Relaxed crystal structures

Ta3Al2N (P4132), relaxed in r2SCAN:
{"group": "P4_132", "cell": {"a": 7.004}, "sites": [["Ta", "12d", 0.125, 0.2046, 0.4546], ["Al", "8c", 0.0711, 0.0711, 0.0711], ["N", "4a", 0.375, 0.375, 0.375]]}
